Relaxed structures from a DFT study of trimethyl(pyrrolidino)silane adsorbed on amorphous HfO2 with 6.7 OH per nm²

They can include metastable forms and reference structures, such as a clean host or a free molecule. Learned potentials proposed many of the starting structures, and made any amorphous part.

A slab (C7H31Hf28NO63Si), relaxed in r2SCAN+rVV10 with the first 49 atoms held:
131
Lattice="11.0452 0 0 -0.3012 10.8186 0 0 0 37" pbc="T T F"
H 3.936 6.808 5
O 4.146 7.473 5.655
H 0.503 1.544 6.021
H 2.618 3.776 6.006
O 1.034 0.885 6.479
O 1.971 3.436 6.627
H 6.892 8.544 6.691
O 1.544 9.102 6.869
O 9.528 8.735 7.066
Hf 3.057 7.979 7.209
H 4.377 10.627 7.22
O 2.018 6.307 7.3
O 4.565 9.685 7.311
O 6.901 8.257 7.61
Hf -0.088 9.996 7.559
O 10.165 4.413 7.75
Hf 2.333 1.742 7.914
O 4.261 1.958 7.916
Hf 1.026 4.792 7.981
H 6.879 6.044 7.958
O 9.872 0.572 8.287
O 6.962 5.309 8.578
O 7.571 2.533 8.751
Hf 8.725 8.243 8.782
O 1.72 0.124 8.932
Hf 5.617 9.168 9.042
O 1.548 3.061 9.13
Hf 8.717 4.309 9.109
O 3.958 7.954 9.117
Hf 5.618 2.347 9.356
O 9.403 6.454 9.389
O 10.53 9.066 9.431
O 5.564 0.263 9.567
Hf 8.797 1.012 9.78
O 7.66 9.826 9.836
O 0.983 5.385 9.872
O 5.046 4.194 9.951
O 6.887 7.56 9.973
O 9.74 2.813 10.215
Hf 6.206 5.764 10.69
O 1.466 8.172 10.661
Hf 0.733 10.249 10.7
Hf -0.152 6.857 10.828
Hf 0.517 3.438 10.92
O 7.726 4.499 10.956
O 4.279 2.079 11.061
O 6.846 1.814 11.203
Hf 3.387 7.977 11.179
O 5.192 9.052 11.168
O 9.961 0.166 11.247
O 0.991 1.477 11.334
O 4.18 6.115 11.336
O 2.79 10.162 11.539
Hf 5.189 0.301 11.639
O 10.284 5.045 11.581
Hf 4.036 3.988 11.784
O 9.39 8.095 11.799
Hf 7.369 8.723 11.775
O 2.087 3.913 12.147
O 6.731 6.893 12.479
Hf 7.484 3.12 12.604
O 5.792 4.259 12.607
O 6.687 10.472 12.571
O 0.44 9.89 12.717
O 0.377 6.873 12.919
Hf 10.771 1.055 12.962
O -0.08 3.156 13.168
O 3.004 8.111 13.248
O 8.847 1.72 13.27
O 4.379 0.178 13.499
Hf 10.216 5.152 13.562
Hf 10.133 8.581 13.746
Hf 2.228 10.073 13.735
O 8.284 4.674 13.815
H 5.819 4.801 13.946
O 7.937 8.752 13.88
O 3.201 5.243 14.018
O 1.549 1.23 14.06
O 6.549 1.902 14.134
Hf 1.849 3.308 14.117
O 3.89 2.884 14.169
Hf 7.942 0.165 14.276
O 9.65 10.506 14.344
Hf 7.403 6.667 14.374
Hf 1.907 6.809 14.374
O 9.442 6.814 14.621
O 0.737 5.031 14.797
O 5.901 5.226 14.878
O 0.974 8.62 14.867
Hf 4.882 1.334 15.036
H 10.043 2.403 15.262
O 6.059 10.611 15.624
O 3.072 10.674 15.687
Hf 4.148 4.684 15.775
H 5.904 9.668 15.813
O 6.56 7.603 15.937
H 7.633 2.954 15.98
O 2.32 3.561 16.215
O 2.912 6.443 16.187
H 10.943 1.338 16.343
C 10.089 2.014 16.283
H 2.464 10.697 16.43
N 8.807 1.297 16.54
H 1.635 4.152 16.55
H 5.999 7.082 16.532
H 8.495 8.821 16.473
O 4.844 2.748 16.634
H 10.2 9.34 16.648
H 10.463 4.112 16.736
C 7.903 2.424 16.897
H 3.103 6.888 17.016
C 9.232 9.26 17.148
H 6.988 2.055 17.349
C 10.151 3.209 17.264
H 4.454 2.642 17.506
O 4.864 5.498 17.494
C 8.714 3.351 17.801
H 8.351 4.38 17.751
Si 8.985 0.071 17.853
H 5.594 5.058 17.936
H 9.348 8.554 17.976
H 10.867 3.036 18.067
H 6.239 10.495 18.097
H 0.235 0.707 18.652
H 8.65 3.03 18.844
C 7.067 10.717 18.769
C 10.299 0.556 19.107
H 7.123 0.796 19.343
H 7.155 9.891 19.479
H 10.051 1.447 19.684
H 10.096 10.545 19.813

A slab (C7H31Hf28NO63Si), relaxed in r2SCAN+rVV10 with the first 49 atoms held:
131
Lattice="11.0452 0 0 -0.3012 10.8186 0 0 0 37" pbc="T T F"
H 3.936 6.808 5
O 4.146 7.473 5.655
H 0.503 1.544 6.021
H 2.618 3.776 6.006
O 1.034 0.885 6.479
O 1.971 3.436 6.627
H 6.892 8.544 6.691
O 1.544 9.102 6.869
O 9.528 8.735 7.066
Hf 3.057 7.979 7.209
H 4.377 10.627 7.22
O 2.018 6.307 7.3
O 4.565 9.685 7.311
O 6.901 8.257 7.61
Hf -0.088 9.996 7.559
O 10.165 4.413 7.75
Hf 2.333 1.742 7.914
O 4.261 1.958 7.916
Hf 1.026 4.792 7.981
H 6.879 6.044 7.958
O 9.872 0.572 8.287
O 6.962 5.309 8.578
O 7.571 2.533 8.751
Hf 8.725 8.243 8.782
O 1.72 0.124 8.932
Hf 5.617 9.168 9.042
O 1.548 3.061 9.13
Hf 8.717 4.309 9.109
O 3.958 7.954 9.117
Hf 5.618 2.347 9.356
O 9.403 6.454 9.389
O 10.53 9.066 9.431
O 5.564 0.263 9.567
Hf 8.797 1.012 9.78
O 7.66 9.826 9.836
O 0.983 5.385 9.872
O 5.046 4.194 9.951
O 6.887 7.56 9.973
O 9.74 2.813 10.215
Hf 6.206 5.764 10.69
O 1.466 8.172 10.661
Hf 0.733 10.249 10.7
Hf -0.152 6.857 10.828
Hf 0.517 3.438 10.92
O 7.726 4.499 10.956
O 4.279 2.079 11.061
O 6.846 1.814 11.203
Hf 3.387 7.977 11.179
O 5.192 9.052 11.168
O 9.971 0.159 11.252
O 0.987 1.482 11.341
O 4.175 6.114 11.332
Hf 5.157 0.3 11.637
O 10.296 5.038 11.597
O 2.799 10.177 11.55
Hf 7.386 8.7 11.745
Hf 4.028 3.999 11.773
O 9.411 8.093 11.791
O 2.086 3.882 12.158
O 6.744 6.887 12.47
O 6.693 10.46 12.492
Hf 7.487 3.131 12.6
O 5.779 4.252 12.607
O 0.458 9.906 12.729
O 0.395 6.868 12.921
Hf 10.793 1.062 12.985
O 8.861 1.719 13.222
O -0.072 3.155 13.233
O 3.019 8.11 13.245
O 4.436 0.151 13.531
Hf 10.226 5.153 13.582
Hf 10.164 8.598 13.75
O 8.286 4.693 13.812
O 7.949 8.769 13.835
Hf 2.256 10.09 13.76
H 5.804 4.882 13.913
O 3.198 5.2 14.018
Hf 7.921 0.139 14.143
O 1.569 1.227 14.075
O 6.572 1.873 14.088
Hf 1.862 3.328 14.155
O 3.896 2.854 14.257
Hf 7.421 6.712 14.38
Hf 1.933 6.803 14.378
O 9.636 10.521 14.387
O 9.464 6.844 14.62
O 0.741 5.044 14.836
O 5.882 5.328 14.833
O 0.996 8.622 14.864
Hf 4.931 1.35 15.085
O 3.114 10.707 15.715
O 6.229 10.684 15.691
H 8.234 2.333 15.797
Hf 4.201 4.666 15.797
O 6.602 7.695 15.927
H 6.122 9.742 15.935
H 9.965 2.459 16.119
O 2.368 3.57 16.245
O 2.956 6.451 16.175
H 2.493 10.787 16.444
H 6.036 7.181 16.523
C 9.004 2.179 16.561
O 5.12 2.84 16.568
H 1.705 4.162 16.622
H 7.612 5.048 16.669
H 9.064 1.123 16.837
H 9.327 5.396 16.946
H 3.168 6.919 16.985
H 5.798 2.895 17.294
C 8.41 5.033 17.419
O 4.916 5.536 17.485
H 6.886 0.75 17.975
Si 8.604 3.279 18.011
H 5.627 5.098 17.957
H 8.148 5.744 18.205
N 7.035 2.764 18.63
H 4.657 1.004 18.786
C 6.81 1.329 18.896
H 10.905 3.406 18.898
C 9.931 3.146 19.321
C 5.407 1.277 19.531
H 4.386 3.204 19.454
H 7.556 0.942 19.607
H 10.01 2.131 19.717
H 6.403 4.498 19.7
C 6.497 3.418 19.833
C 5.157 2.712 20.05
H 9.748 3.822 20.16
H 5.366 0.534 20.327
H 7.159 3.25 20.699
H 4.845 2.739 21.094

A slab (C7H31Hf28NO63Si), relaxed in r2SCAN+rVV10 with the first 49 atoms held:
131
Lattice="11.0452 0 0 -0.3012 10.8186 0 0 0 37" pbc="T T F"
H 3.936 6.808 5
O 4.146 7.473 5.655
H 0.503 1.544 6.021
H 2.618 3.776 6.006
O 1.034 0.885 6.479
O 1.971 3.436 6.627
H 6.892 8.544 6.691
O 1.544 9.102 6.869
O 9.528 8.735 7.066
Hf 3.057 7.979 7.209
H 4.377 10.627 7.22
O 2.018 6.307 7.3
O 4.565 9.685 7.311
O 6.901 8.257 7.61
Hf -0.088 9.996 7.559
O 10.165 4.413 7.75
Hf 2.333 1.742 7.914
O 4.261 1.958 7.916
Hf 1.026 4.792 7.981
H 6.879 6.044 7.958
O 9.872 0.572 8.287
O 6.962 5.309 8.578
O 7.571 2.533 8.751
Hf 8.725 8.243 8.782
O 1.72 0.124 8.932
Hf 5.617 9.168 9.042
O 1.548 3.061 9.13
Hf 8.717 4.309 9.109
O 3.958 7.954 9.117
Hf 5.618 2.347 9.356
O 9.403 6.454 9.389
O 10.53 9.066 9.431
O 5.564 0.263 9.567
Hf 8.797 1.012 9.78
O 7.66 9.826 9.836
O 0.983 5.385 9.872
O 5.046 4.194 9.951
O 6.887 7.56 9.973
O 9.74 2.813 10.215
Hf 6.206 5.764 10.69
O 1.466 8.172 10.661
Hf 0.733 10.249 10.7
Hf -0.152 6.857 10.828
Hf 0.517 3.438 10.92
O 7.726 4.499 10.956
O 4.279 2.079 11.061
O 6.846 1.814 11.203
Hf 3.387 7.977 11.179
O 5.192 9.052 11.168
O 9.955 0.165 11.251
O 0.986 1.475 11.335
O 4.177 6.112 11.332
O 2.792 10.164 11.538
Hf 5.179 0.3 11.638
O 10.29 5.043 11.584
Hf 4.028 3.997 11.772
O 9.392 8.095 11.798
Hf 7.372 8.722 11.771
O 2.086 3.891 12.154
O 6.722 6.897 12.471
Hf 7.478 3.113 12.615
O 5.778 4.234 12.611
O 6.684 10.469 12.573
O 0.442 9.893 12.718
O 0.382 6.874 12.915
Hf 10.768 1.054 12.969
O -0.083 3.151 13.184
O 3.019 8.115 13.243
O 8.845 1.711 13.285
O 4.378 0.203 13.499
Hf 10.218 5.148 13.565
Hf 10.142 8.579 13.749
Hf 2.233 10.076 13.736
O 8.269 4.692 13.778
H 5.803 4.816 13.936
O 7.94 8.75 13.876
O 3.21 5.229 14.008
O 1.539 1.227 14.073
Hf 1.847 3.311 14.136
O 6.575 1.894 14.181
O 3.885 2.876 14.241
Hf 7.931 0.141 14.274
Hf 7.404 6.665 14.363
Hf 1.921 6.804 14.366
O 9.648 10.502 14.358
O 9.444 6.808 14.609
O 0.751 5.048 14.788
O 5.888 5.252 14.86
O 0.992 8.618 14.855
Hf 4.889 1.322 15.067
H 9.532 3.019 15.202
O 6.04 10.577 15.605
O 3.073 10.666 15.689
Hf 4.153 4.675 15.782
H 5.896 9.632 15.791
O 6.588 7.602 15.943
H 10.78 1.179 16.124
H 7.477 3.452 16.094
O 2.307 3.585 16.227
O 2.921 6.443 16.183
C 9.606 3.047 16.288
H 8.938 8.464 16.421
H 2.458 10.711 16.426
H 6.013 7.076 16.522
O 4.903 2.778 16.623
H 10.289 3.849 16.571
H 1.634 4.191 16.558
H 10.528 9.234 16.678
C 10.08 1.685 16.792
N 8.828 0.893 16.925
C 8.195 3.221 16.88
H 3.13 6.91 16.995
C 9.599 8.92 17.159
H 6.868 1.527 17.386
C 7.889 1.869 17.537
O 4.905 5.511 17.479
H 4.976 2.761 17.578
H 8.158 4.028 17.616
H 10.569 1.813 17.768
H 5.692 5.148 17.891
H 9.85 8.133 17.876
H 6.434 9.344 17.858
Si 8.724 10.303 18.023
H 8.057 1.944 18.623
C 7.062 9.74 18.653
H 6.519 10.53 19.176
H 0.058 0.138 19.268
H 7.229 8.929 19.369
C 9.748 10.815 19.514
H 9.693 0.908 19.998
H 9.693 10.014 20.256

A slab (C7H31Hf28NO63Si), relaxed in r2SCAN+rVV10 with the first 49 atoms held:
131
Lattice="11.0452 0 0 -0.3012 10.8186 0 0 0 37" pbc="T T F"
H 3.936 6.808 5
O 4.146 7.473 5.655
H 0.503 1.544 6.021
H 2.618 3.776 6.006
O 1.034 0.885 6.479
O 1.971 3.436 6.627
H 6.892 8.544 6.691
O 1.544 9.102 6.869
O 9.528 8.735 7.066
Hf 3.057 7.979 7.209
H 4.377 10.627 7.22
O 2.018 6.307 7.3
O 4.565 9.685 7.311
O 6.901 8.257 7.61
Hf -0.088 9.996 7.559
O 10.165 4.413 7.75
Hf 2.333 1.742 7.914
O 4.261 1.958 7.916
Hf 1.026 4.792 7.981
H 6.879 6.044 7.958
O 9.872 0.572 8.287
O 6.962 5.309 8.578
O 7.571 2.533 8.751
Hf 8.725 8.243 8.782
O 1.72 0.124 8.932
Hf 5.617 9.168 9.042
O 1.548 3.061 9.13
Hf 8.717 4.309 9.109
O 3.958 7.954 9.117
Hf 5.618 2.347 9.356
O 9.403 6.454 9.389
O 10.53 9.066 9.431
O 5.564 0.263 9.567
Hf 8.797 1.012 9.78
O 7.66 9.826 9.836
O 0.983 5.385 9.872
O 5.046 4.194 9.951
O 6.887 7.56 9.973
O 9.74 2.813 10.215
Hf 6.206 5.764 10.69
O 1.466 8.172 10.661
Hf 0.733 10.249 10.7
Hf -0.152 6.857 10.828
Hf 0.517 3.438 10.92
O 7.726 4.499 10.956
O 4.279 2.079 11.061
O 6.846 1.814 11.203
Hf 3.387 7.977 11.179
O 5.192 9.052 11.168
O 9.971 0.159 11.252
O 0.988 1.482 11.341
O 4.175 6.114 11.332
O 2.799 10.176 11.55
Hf 5.155 0.299 11.637
O 10.296 5.038 11.597
Hf 7.386 8.701 11.744
Hf 4.028 3.998 11.773
O 9.41 8.093 11.79
O 2.086 3.887 12.159
O 6.744 6.887 12.469
O 6.693 10.46 12.491
Hf 7.487 3.131 12.6
O 5.779 4.252 12.606
O 0.458 9.906 12.729
O 0.393 6.869 12.921
Hf 10.793 1.063 12.986
O 8.862 1.72 13.223
O -0.072 3.155 13.231
O 3.018 8.111 13.246
O 4.434 0.156 13.53
Hf 10.224 5.153 13.582
Hf 10.163 8.598 13.75
O 8.285 4.693 13.812
O 7.949 8.77 13.833
Hf 2.257 10.091 13.76
H 5.803 4.878 13.912
O 3.2 5.202 14.025
Hf 7.92 0.139 14.141
O 1.569 1.228 14.076
O 6.575 1.877 14.093
Hf 1.862 3.329 14.156
O 3.896 2.856 14.252
Hf 7.418 6.712 14.379
Hf 1.93 6.803 14.379
O 9.635 10.522 14.388
O 9.461 6.844 14.621
O 0.74 5.043 14.834
O 5.88 5.325 14.833
O 0.994 8.623 14.864
Hf 4.93 1.355 15.085
O 3.115 10.707 15.714
O 6.223 10.676 15.679
H 8.293 2.347 15.79
Hf 4.2 4.672 15.802
O 6.59 7.699 15.918
H 6.116 9.732 15.918
H 10.004 2.43 16.22
O 2.367 3.573 16.245
O 2.937 6.446 16.182
H 2.495 10.789 16.444
H 6.014 7.187 16.506
C 9.011 2.171 16.599
O 5.107 2.838 16.578
H 1.704 4.165 16.619
H 7.554 5.006 16.647
H 9.027 1.111 16.867
H 9.248 5.391 16.99
H 3.168 6.926 16.981
H 5.793 2.856 17.305
C 8.321 5.01 17.429
O 4.925 5.585 17.464
H 6.635 0.698 17.935
H 5.671 5.207 17.932
Si 8.536 3.263 18.033
H 8.015 5.72 18.202
N 6.978 2.69 18.616
C 6.865 1.225 18.863
H 10.79 3.544 19.009
H 7.806 0.81 19.254
C 9.83 3.177 19.382
H 4.791 1.201 19.451
H 5.418 3.875 19.451
H 9.986 2.154 19.73
C 6.354 3.4 19.768
C 5.775 1.104 19.919
H 9.561 3.79 20.246
H 7.007 4.185 20.163
H 5.812 0.153 20.451
C 6.056 2.316 20.801
H 6.939 2.128 21.42
H 5.229 2.585 21.459

The free adsorbate (C7H17NSi), relaxed in r2SCAN+rVV10:
26
C7H17NSi
Si -0.158 -1.129 0.317
C -1.841 -1.535 1.018
H -2.206 -0.761 1.696
H -2.581 -1.668 0.226
H -1.792 -2.466 1.588
C 0.514 -2.583 -0.645
H -0.166 -2.869 -1.449
H 1.484 -2.361 -1.095
H 0.652 -3.45 0.007
C 1.027 -0.761 1.727
H 1.144 -1.622 2.391
H 2.02 -0.501 1.352
H 0.675 0.078 2.333
C -0.266 2.491 -0.089
C 1.095 2.125 -0.724
C 0.834 0.78 -1.435
N -0.332 0.205 -0.772
C -1.203 1.347 -0.525
H -0.186 2.519 0.999
H -0.633 3.466 -0.415
H 1.45 2.887 -1.419
H 1.858 2.006 0.048
H 0.607 0.957 -2.496
H 1.691 0.105 -1.396
H -1.972 1.114 0.212
H -1.715 1.625 -1.457
